Relaxed surfaces of Mn2GeLi2O5 (Cm)

Miller indices refer to the conventional cell with roughly a = 5.6 Å, b = 9.7 Å, c = 13.0 Å, beta = 98.3°. A slab's termination, or an adsorbate's site, needn't be the most stable one. Unless it was free, the lattice is the bulk crystal's, which may come from another functional.

A (010) slab (12 Ge, 24 Li, 24 Mn and 60 O atoms), relaxed in r2SCAN:
120
Lattice="5.5231 0 0 -2.0041 12.816 0 0 0 32.5309" pbc="T T F"
O 2.552 1.842 7.102
O 2.724 11.944 7.148
Mn 1.083 12.793 7.203
Mn 0.983 2.869 7.338
Li 2.569 10.127 7.366
Li 0.941 7.781 7.516
O 0.768 9.595 7.522
O 0.747 4.819 7.612
Li 2.54 5.468 7.633
O 2.73 7.287 7.61
Mn 3.488 2.621 8.652
Mn 3.468 12.778 8.701
O -0.118 2.054 8.769
O -0.133 11.98 8.81
Ge 0.006 10.187 8.932
O 3.693 4.673 8.974
Ge -0.177 5.272 9.033
O -0.27 7.079 9.025
Ge 3.547 7.767 9.036
O 3.806 9.553 8.991
O 2.672 2.06 10.404
O 0.755 9.755 10.433
Mn 2.89 0.008 10.485
Mn 0.785 2.674 10.482
O 0.669 4.773 10.486
O 2.791 7.301 10.517
O 2.729 12.195 10.455
Li 2.605 5.383 10.649
Li 0.925 7.861 10.728
Li 2.645 10.272 10.662
Mn 0.102 0.038 12.089
O -0.15 2.075 12.13
Mn 3.504 2.77 12.073
Li -0.126 10.276 12.082
O -0.067 12.207 12.112
Li -0.126 5.403 12.236
Li 3.685 7.839 12.152
O 3.527 9.742 12.338
O 3.465 4.833 12.376
O 0.033 7.327 12.371
Mn 2.728 0.054 13.789
O 2.689 2.097 13.774
Mn 0.78 2.707 13.777
O 0.955 4.768 13.846
Ge 2.623 5.33 13.837
O 2.521 7.139 13.838
Ge 0.807 7.797 13.838
O 1.059 9.59 13.821
Ge 2.776 10.221 13.815
O 2.624 12.015 13.788
O 3.478 4.852 15.296
O 0.041 7.348 15.316
O 3.524 9.743 15.293
O -0.119 2.077 15.44
Mn 0.108 0.041 15.468
Mn 3.544 2.776 15.452
Li -0.113 5.429 15.461
Li 3.685 7.849 15.542
O -0.073 12.18 15.451
Li -0.121 10.257 15.558
Li 0.924 7.849 16.988
Li 2.641 10.257 16.972
Mn 2.869 0.041 17.062
O 2.642 2.077 17.091
Mn 0.782 2.776 17.079
Li 2.649 5.429 17.069
O 2.689 12.18 17.079
O 0.716 4.852 17.234
O 2.802 7.349 17.214
O 0.762 9.743 17.237
Mn 5.49 0.055 18.742
O 3.717 4.769 18.684
Ge -0.138 5.331 18.693
O -0.24 7.139 18.692
Ge 3.568 7.797 18.692
O 3.82 9.59 18.71
Ge 0.014 10.221 18.716
O -0.137 12.015 18.742
O -0.073 2.097 18.757
Mn 3.542 2.707 18.753
O 0.703 4.833 20.155
O 2.794 7.327 20.159
O 0.765 9.742 20.192
Li 2.636 5.403 20.294
Mn 2.863 0.039 20.441
O 2.612 2.075 20.401
Li 0.924 7.839 20.378
Li 2.635 10.276 20.448
O 2.694 12.207 20.418
Mn 0.743 2.771 20.458
Li 3.686 7.862 21.802
Li -0.157 5.384 21.882
Li -0.117 10.273 21.869
Mn 0.129 0.009 22.045
Mn 3.547 2.675 22.048
O 3.431 4.774 22.044
O 0.03 7.302 22.013
O -0.089 2.061 22.127
O 3.517 9.756 22.097
O -0.033 12.196 22.076
Ge 2.585 5.273 23.497
O 2.491 7.08 23.505
Ge 0.786 7.768 23.494
O 1.044 9.554 23.539
O 0.931 4.674 23.556
Ge 2.767 10.188 23.598
O 2.629 11.981 23.72
O 2.643 2.054 23.761
Mn 0.707 12.779 23.829
Mn 0.726 2.622 23.879
O 3.509 4.819 24.918
Li -0.222 5.469 24.897
O -0.032 7.288 24.92
Li 3.703 7.782 25.014
O 3.53 9.596 25.009
Mn 3.744 2.87 25.193
Li -0.192 10.127 25.164
Mn -1.679 12.793 25.327
O -0.209 1.842 25.429
O -0.037 11.945 25.382
